Relaxed structures: I4/mcm Cr5B3(101) on Fm-3m TiN(100)

3 cells of Cr5B3(101) on 10 of TiN(100), with [11-1] along [011]; the film is strained by +3.4% and −4.8% in the plane and +0.6% along its normal. The learned potential PET-MAD placed the film on the substrate, for up to three pairs of terminations. DFT then relaxed up to 6 Å on each side of the interface, with the rest of the substrate held and the rest of the film rigid, and the same atoms of each slab alone.

The interface (45 B, 75 Cr, 60 N and 60 Ti atoms), relaxed in r2SCAN+rVV10:
240
Lattice="5.9858 0 0 0 14.9645 0 0 0 38.4" pbc="T T F"
N 0.001 0 7.495
N 2.994 0 7.495
N 0.001 2.993 7.495
N 2.994 2.993 7.495
N 0.001 5.985 7.495
N 2.994 5.985 7.495
N 0.001 8.978 7.495
N 2.994 8.978 7.495
N 0.001 11.971 7.495
N 2.994 11.971 7.495
Ti 1.496 1.494 7.677
Ti 4.489 1.494 7.677
Ti 1.496 4.487 7.677
Ti 4.489 4.487 7.677
Ti 1.496 7.48 7.677
Ti 4.489 7.48 7.677
Ti 1.496 10.473 7.677
Ti 4.489 10.473 7.677
Ti 1.496 13.466 7.677
Ti 4.489 13.466 7.677
N 1.496 1.495 9.658
N 4.489 1.495 9.658
Ti 2.991 2.991 9.678
Ti 5.984 2.991 9.678
N 1.496 4.488 9.658
N 4.489 4.488 9.658
Ti 2.991 5.984 9.678
Ti 5.984 5.984 9.678
N 1.496 7.48 9.658
N 4.489 7.48 9.658
Ti 2.991 8.977 9.678
Ti 5.984 8.977 9.678
N 1.496 10.473 9.658
N 4.489 10.473 9.658
Ti 2.991 11.969 9.678
Ti 5.984 11.969 9.678
N 1.496 13.466 9.658
N 4.489 13.466 9.658
Ti 2.991 14.962 9.678
Ti 5.984 14.962 9.678
N -0.001 -0.001 11.787
N 2.992 -0.001 11.787
Ti 1.494 1.496 11.758
Ti 4.487 1.496 11.758
N -0.001 2.992 11.787
N 2.992 2.992 11.787
Ti 1.494 4.489 11.758
Ti 4.487 4.489 11.758
N -0.001 5.984 11.787
N 2.992 5.984 11.787
Ti 1.494 7.482 11.758
Ti 4.487 7.482 11.758
N -0.001 8.977 11.787
N 2.992 8.977 11.787
Ti 1.494 10.475 11.758
Ti 4.487 10.475 11.758
N -0.001 11.97 11.787
N 2.992 11.97 11.787
Ti 1.494 13.468 11.758
Ti 4.487 13.468 11.758
N 4.483 10.477 13.844
Ti 0.006 0.001 13.916
N 1.507 1.491 13.888
N 4.495 1.491 13.891
Ti 0.009 2.987 13.91
Ti 3.003 2.987 13.904
N 1.5 4.489 13.862
N 4.497 4.488 13.881
Ti 0.004 5.984 13.88
Ti 2.991 5.984 13.899
N 1.487 7.478 13.889
N 4.486 7.477 13.885
Ti 2.981 8.979 13.895
Ti 5.973 8.972 13.881
N 1.484 10.478 13.875
Ti 2.989 11.976 13.882
Ti 5.973 11.974 13.882
N 1.496 13.472 13.877
N 4.486 13.471 13.89
Ti 3.004 14.962 13.88
N 2.961 8.984 15.949
Ti 4.466 10.484 15.913
Ti 1.531 1.461 15.986
Ti 4.497 1.469 15.978
N 0.026 2.965 16.02
N 3.018 2.979 15.996
Ti 1.513 4.486 15.964
Ti 4.538 4.488 16.018
N 2.996 5.979 16.01
N 5.985 5.992 16.035
Ti 1.453 7.49 16.017
Ti 4.465 7.473 16.018
N 5.956 8.987 16.028
Ti 1.461 10.496 15.986
N 2.979 11.983 16.008
N 5.973 11.982 15.969
Ti 1.521 13.488 15.997
Ti 4.473 13.483 16.01
N 0.003 14.963 16.015
N 3.013 14.96 16.066
Ti 2.925 9.126 17.943
N 4.576 4.436 18.018
N 1.532 4.455 18.025
N 4.429 10.492 18.005
Ti 5.922 11.907 18.034
Ti 2.978 2.929 18.062
Ti 0.184 2.965 18.096
Ti 3.008 5.844 18.098
N 4.394 7.523 18.095
N 1.43 7.613 18.132
N 1.469 10.518 18.085
Ti 2.994 11.994 18.147
N 1.492 13.449 18.075
Ti 0.065 14.947 18.059
N 1.546 1.428 18.164
Ti 5.853 9.03 18.19
N 4.481 13.452 18.153
Ti 0.072 6.027 18.298
N 4.566 1.451 18.388
Ti 3.022 14.899 18.4
B 3.935 1.711 19.792
Cr 4.754 4.117 19.845
Cr 3.46 7.76 19.832
Cr 1.037 13.416 19.942
Cr 1.619 10.553 20.05
B 1.792 6.391 20.083
B 5.886 11.618 20.198
Cr 4.668 13.31 20.153
Cr 1.833 1.212 20.397
Cr 1.024 8.317 20.377
Cr 5.659 0.718 20.604
Cr 2.8 3.399 20.622
Cr 3.917 10.97 20.688
B 3.669 0.163 20.833
Cr 3.639 5.755 20.804
Cr 5.933 6.037 20.898
B 5.782 10.06 20.96
B 1.718 5.07 21.147
Cr 0.511 3.346 21.447
Cr 2.564 13.31 21.382
Cr 4.625 8.35 21.471
B 2.727 9.326 21.644
B 0.792 14.4 21.828
Cr 4.168 2.117 21.958
B 4.756 4.395 21.985
Cr 2.202 7.1 22.134
Cr 0.233 12.087 22.096
B 2.127 2.345 22.341
B 4.186 12.381 22.283
B 0.195 7.41 22.405
Cr 4.802 14.401 22.694
Cr 2.652 0.324 22.844
Cr 0.859 9.416 22.8
Cr 2.79 4.396 22.904
Cr 4.684 10.334 22.894
Cr 0.483 1.208 23.039
Cr 0.658 5.331 23.003
Cr 2.481 11.22 22.993
Cr 4.467 6.244 23.147
B 1.107 3.244 23.488
B 5.147 8.296 23.511
B 3.145 13.264 23.461
Cr 3.091 8.552 23.805
Cr 1.102 13.514 23.818
Cr 5.061 3.499 23.863
B 4.564 1.271 24.063
B 2.57 6.278 24.141
B 0.601 11.259 24.116
Cr 2.714 2.288 24.432
Cr 4.712 12.286 24.414
Cr 0.73 7.322 24.469
B 1.535 0.467 24.731
B 3.527 10.466 24.727
B 5.522 5.456 24.785
Cr 1.385 4.631 25.189
Cr 5.375 9.62 25.189
Cr 3.38 14.608 25.189
Cr 0.504 2.245 25.319
Cr 4.495 7.233 25.319
Cr 2.5 12.221 25.319
Cr 3.614 4.848 25.449
Cr 1.618 9.836 25.449
Cr 5.609 14.824 25.449
B 5.464 4.018 25.885
B 3.469 9.006 25.885
B 1.473 13.994 25.885
Cr 4.277 2.177 26.171
Cr 2.282 7.165 26.171
Cr 0.286 12.153 26.171
B 2.43 3.215 26.512
B 0.435 8.204 26.512
B 4.425 13.192 26.512
Cr 1.929 0.957 26.817
Cr 5.92 5.946 26.817
Cr 3.924 10.934 26.817
B 5.859 1.209 27.127
B 3.864 6.197 27.127
B 1.869 11.185 27.127
Cr 0.54 3.256 27.569
Cr 4.53 8.244 27.569
Cr 2.535 13.232 27.569
Cr 4.33 4.163 27.695
Cr 2.334 9.152 27.695
Cr 0.339 14.14 27.695
Cr 4.189 0.065 27.834
Cr 2.194 5.053 27.834
Cr 0.199 10.041 27.834
B 4.821 2.102 28.234
B 2.826 7.09 28.234
B 0.831 12.078 28.234
Cr 2.791 2.397 28.543
Cr 0.795 7.385 28.543
Cr 4.786 12.373 28.543
B 2.314 0.135 28.878
B 0.319 5.123 28.878
B 4.31 10.111 28.878
Cr 0.472 1.154 29.17
Cr 4.462 6.142 29.17
Cr 2.467 11.13 29.17
B 3.246 4.358 29.672
B 1.251 9.346 29.672
B 5.242 14.334 29.672
Cr 5.084 3.451 29.818
Cr 3.089 8.439 29.818
Cr 1.094 13.427 29.818
Cr 4.209 1.17 30.14
Cr 1.331 3.677 30.143
Cr 2.214 6.158 30.14
Cr 5.322 8.665 30.143
Cr 0.219 11.146 30.14
Cr 3.327 13.653 30.143
B 3.179 2.901 30.613
B 1.183 7.889 30.613
B 5.174 12.877 30.613
Cr 1.98 1.197 30.812
Cr 5.971 6.185 30.812
Cr 3.975 11.173 30.812
B 0.144 2.156 30.964
B 4.135 7.144 30.964
B 2.14 12.132 30.964

The strained slab of I4/mcm Cr5B3(101) alone (45 B and 75 Cr atoms), relaxed in r2SCAN+rVV10:
120
Lattice="5.9858 0 0 0 14.9645 0 0 0 25.6" pbc="T T F"
Cr 5.048 3.377 7.234
Cr 3.053 8.365 7.234
Cr 1.058 13.353 7.234
B 3.815 1.61 7.303
B 1.819 6.598 7.303
B 5.81 11.586 7.303
Cr 5.651 0.809 7.936
Cr 3.655 5.797 7.936
Cr 1.66 10.785 7.936
Cr 2.937 3.403 7.955
Cr 0.942 8.391 7.955
Cr 4.932 13.379 7.955
B 3.666 0.075 8.095
Cr 1.863 1.079 8.14
B 1.67 5.063 8.095
Cr 5.854 6.067 8.14
B 5.661 10.051 8.095
Cr 3.858 11.055 8.14
Cr 0.519 3.326 8.783
Cr 4.509 8.314 8.783
Cr 2.514 13.302 8.783
B 4.7 4.36 9.156
B 2.705 9.349 9.156
B 0.71 14.337 9.156
Cr 4.194 2.086 9.445
Cr 2.199 7.074 9.445
Cr 0.204 12.062 9.445
B 2.157 2.391 9.733
B 0.162 7.379 9.733
B 4.152 12.367 9.733
Cr 2.796 4.42 10.167
Cr 0.801 9.408 10.167
Cr 4.792 14.396 10.167
Cr 2.67 0.341 10.269
Cr 0.674 5.329 10.269
Cr 4.665 10.317 10.269
Cr 0.469 1.221 10.416
Cr 4.46 6.209 10.416
Cr 2.464 11.197 10.416
B 1.118 3.277 10.845
B 5.109 8.266 10.845
B 3.113 13.254 10.845
Cr 5.063 3.52 11.187
Cr 3.068 8.508 11.187
Cr 1.073 13.496 11.187
B 4.564 1.281 11.48
B 2.569 6.269 11.48
B 0.574 11.258 11.48
Cr 2.701 2.304 11.798
Cr 0.706 7.292 11.798
Cr 4.696 12.28 11.798
B 1.523 0.461 12.105
B 5.514 5.449 12.105
B 3.518 10.437 12.105
Cr 1.373 4.618 12.549
Cr 5.363 9.606 12.549
Cr 3.368 14.595 12.549
Cr 0.492 2.232 12.679
Cr 4.483 7.22 12.679
Cr 2.488 12.208 12.679
Cr 3.601 4.835 12.809
Cr 1.606 9.823 12.809
Cr 5.597 14.811 12.809
B 5.452 4.004 13.244
B 3.457 8.993 13.244
B 1.461 13.981 13.244
Cr 4.265 2.164 13.53
Cr 2.27 7.152 13.53
Cr 0.274 12.14 13.53
B 2.418 3.202 13.871
B 0.422 8.19 13.871
B 4.413 13.178 13.871
Cr 1.917 0.944 14.177
Cr 5.908 5.933 14.177
Cr 3.912 10.921 14.177
B 5.847 1.196 14.486
B 3.852 6.184 14.486
B 1.857 11.172 14.486
Cr 0.527 3.243 14.928
Cr 4.518 8.231 14.928
Cr 2.523 13.219 14.928
Cr 4.318 4.15 15.055
Cr 2.322 9.139 15.055
Cr 0.327 14.127 15.055
Cr 4.177 0.052 15.194
Cr 2.182 5.04 15.194
Cr 0.187 10.028 15.194
B 4.809 2.088 15.594
B 2.814 7.076 15.594
B 0.819 12.065 15.594
Cr 2.779 2.384 15.902
Cr 0.783 7.372 15.902
Cr 4.774 12.36 15.902
B 2.302 0.122 16.238
B 0.307 5.11 16.238
B 4.298 10.098 16.238
Cr 0.46 1.141 16.529
Cr 4.45 6.129 16.529
Cr 2.455 11.117 16.529
B 3.234 4.345 17.031
B 1.239 9.333 17.031
B 5.229 14.321 17.031
Cr 5.072 3.437 17.177
Cr 3.077 8.426 17.177
Cr 1.082 13.414 17.177
Cr 4.197 1.157 17.5
Cr 1.319 3.664 17.502
Cr 2.202 6.145 17.5
Cr 5.31 8.652 17.502
Cr 0.206 11.133 17.5
Cr 3.315 13.64 17.502
B 3.166 2.888 17.972
B 1.171 7.876 17.972
B 5.162 12.864 17.972
Cr 1.968 1.184 18.172
Cr 5.958 6.172 18.172
Cr 3.963 11.16 18.172
B 0.132 2.143 18.324
B 4.123 7.131 18.324
B 2.128 12.119 18.324
